Relaxed crystal structures

Pt2Ge (P-3), relaxed in r2SCAN:
{"group": "P-3", "cell": {"a": 6.662, "c": 3.659}, "sites": [["Pt", "6g", 0.0589, 0.3677, 0.2568], ["Ge", "1a", 0, 0, 0], ["Ge", "2d", "1/3", "2/3", 0.7564]]}

Pt12Ge5 (I4/m), relaxed in r2SCAN:
{"group": "I4/m", "cell": {"a": 9.693, "c": 5.645}, "sites": [["Pt", "16i", 0.1227, 0.1763, 0.249], ["Pt", "8h", 0.3617, 0.0568, 0], ["Ge", "8h", 0.1947, 0.4249, 0], ["Ge", "2a", 0, 0, 0]]}

Pt11Ge6 (Imm2), relaxed in r2SCAN:
{"group": "Imm2", "cell": {"a": 7.236, "b": 11.513, "c": 6.586}, "sites": [["Pt", "2b", 0, 0.5, 0.1217], ["Pt", "4d", 0, 0.3035, 0.7057], ["Pt", "4d", 0, 0.1867, 0.2276], ["Pt", "4c", 0.2541, 0, 0.2821], ["Pt", "8e", 0.2447, 0.1336, 0.8714], ["Ge", "2a", 0, 0, 0.0018], ["Ge", "2b", 0, 0.5, 0.5063], ["Ge", "8e", 0.2451, 0.3316, 0.008]]}

Pt17Ge9 (Amm2), relaxed in r2SCAN:
{"group": "Amm2", "cell": {"a": 3.632, "b": 11.519, "c": 19.782}, "sites": [["Pt", "2b", 0.5, 0, 0.5406], ["Pt", "2b", 0.5, 0, 0.8749], ["Pt", "4e", 0.5, 0.2997, 0.232], ["Pt", "4e", 0.5, 0.3155, 0.5751], ["Pt", "4e", 0.5, 0.3093, 0.9013], ["Pt", "2a", 0, 0, 0.0917], ["Pt", "2a", 0, 0, 0.4247], ["Pt", "2a", 0, 0, 0.7634], ["Pt", "4d", 0, 0.1304, 0.2879], ["Pt", "4d", 0, 0.1354, 0.6233], ["Pt", "4d", 0, 0.141, 0.9584], ["Ge", "2b", 0.5, 0, 0.0013], ["Ge", "2b", 0.5, 0, 0.328], ["Ge", "2b", 0.5, 0, 0.6717], ["Ge", "4d", 0, 0.3369, 0.0023], ["Ge", "4d", 0, 0.3281, 0.3356], ["Ge", "4d", 0, 0.3346, 0.6685]]}

Pt17Ge9 (Cm), relaxed in r2SCAN:
{"group": "Cm", "cell": {"a": 9.791, "b": 11.573, "c": 7.526, "beta": 103.46}, "sites": [["Pt", "2a", 0.2928, 0, 0.9145], ["Pt", "2a", 0.6383, 0, 0.2494], ["Pt", "4b", 0.9463, 0.2997, 0.6264], ["Pt", "4b", 0.2688, 0.3086, 0.9692], ["Pt", "4b", 0.5949, 0.3175, 0.3344], ["Pt", "2a", 0.9112, 0, 0.1767], ["Pt", "2a", 0.2572, 0, 0.53], ["Pt", "2a", 0.5787, 0, 0.8541], ["Pt", "4b", 0.7239, 0.1345, 0.5817], ["Pt", "4b", 0.0492, 0.1361, 0.9185], ["Pt", "4b", 0.3843, 0.1365, 0.2441], ["Ge", "2a", 0.1694, 0, 0.1843], ["Ge", "2a", 0.5102, 0, 0.5038], ["Ge", "2a", 0.8463, 0, 0.822], ["Ge", "4b", -0.0052, 0.333, -0.0087], ["Ge", "4b", 0.3305, 0.3332, 0.3266], ["Ge", "4b", 0.6828, 0.3319, 0.684]]}

Pt3Ge (Imma), relaxed in r2SCAN:
{"group": "Imma", "cell": {"a": 5.639, "b": 8.01, "c": 5.437}, "sites": [["Pt", "4e", 0, 0.25, 0.0876], ["Pt", "8g", 0.25, 0.5349, 0.25], ["Ge", "4e", 0, 0.25, 0.5334]]}

Pt11Ge6 (Amm2), relaxed in r2SCAN:
{"group": "Amm2", "cell": {"a": 6.977, "b": 11.529, "c": 6.787}, "sites": [["Pt", "4d", 0, 0.2911, 0.6892], ["Pt", "2b", 0.5, 0, 0.6261], ["Pt", "4e", 0.5, 0.3205, 0.7491], ["Pt", "4c", 0.2036, 0, 0.3118], ["Pt", "8f", 0.2616, 0.1344, 0.8867], ["Ge", "2a", 0, 0, -0.008], ["Ge", "2b", 0.5, 0, 0.0468], ["Ge", "8f", 0.2498, 0.334, 0.0273]]}

Pt11Ge6 (Amm2), relaxed in PBEsol:
{"group": "Amm2", "cell": {"a": 6.876, "b": 11.565, "c": 6.754}, "sites": [["Pt", "4d", 0, 0.2934, 0.6892], ["Pt", "2b", 0.5, 0, 0.6194], ["Pt", "4e", 0.5, 0.3186, 0.7394], ["Pt", "4c", 0.2063, 0, 0.3045], ["Pt", "8f", 0.2626, 0.1347, 0.881], ["Ge", "2a", 0, 0, 0.9842], ["Ge", "2b", 0.5, 0, 0.0443], ["Ge", "8f", 0.2487, 0.3338, 0.021]]}

Pt11Ge6 (C222), relaxed in r2SCAN:
{"group": "C222", "cell": {"a": 5.601, "b": 16.854, "c": 6.22}, "sites": [["Pt", "2b", 0, 0.5, 0], ["Pt", "2c", 0.5, 0, 0.5], ["Pt", "2d", 0, 0, 0.5], ["Pt", "4g", 0, 0.1651, 0], ["Pt", "4g", 0, 0.3352, 0], ["Pt", "4h", 0, 0.1663, 0.5], ["Pt", "4h", 0, 0.3339, 0.5], ["Ge", "8l", 0.2439, 0.0813, 0.2447], ["Ge", "4k", 0.25, 0.25, 0.7503]]}

Pt11Ge6 (P-4m2), relaxed in r2SCAN:
{"group": "P-4m2", "cell": {"a": 3.974, "c": 18.549}, "sites": [["Pt", "1b", 0.5, 0.5, 0], ["Pt", "1c", 0.5, 0.5, 0.5], ["Pt", "1d", 0, 0, 0.5], ["Pt", "2e", 0, 0, 0.1599], ["Pt", "2e", 0, 0, 0.3304], ["Pt", "2f", 0.5, 0.5, 0.1601], ["Pt", "2f", 0.5, 0.5, 0.3292], ["Ge", "2g", 0, 0.5, 0.0759], ["Ge", "2g", 0, 0.5, 0.415], ["Ge", "2g", 0, 0.5, 0.7549]]}

Pt11Ge6 (P-4m2), relaxed in PBEsol:
{"group": "P-4m2", "cell": {"a": 3.957, "c": 18.497}, "sites": [["Pt", "1b", 0.5, 0.5, 0], ["Pt", "1c", 0.5, 0.5, 0.5], ["Pt", "1d", 0, 0, 0.5], ["Pt", "2e", 0, 0, 0.1602], ["Pt", "2e", 0, 0, 0.3305], ["Pt", "2f", 0.5, 0.5, 0.16], ["Pt", "2f", 0.5, 0.5, 0.3293], ["Ge", "2g", 0, 0.5, 0.0756], ["Ge", "2g", 0, 0.5, 0.415], ["Ge", "2g", 0, 0.5, 0.7549]]}
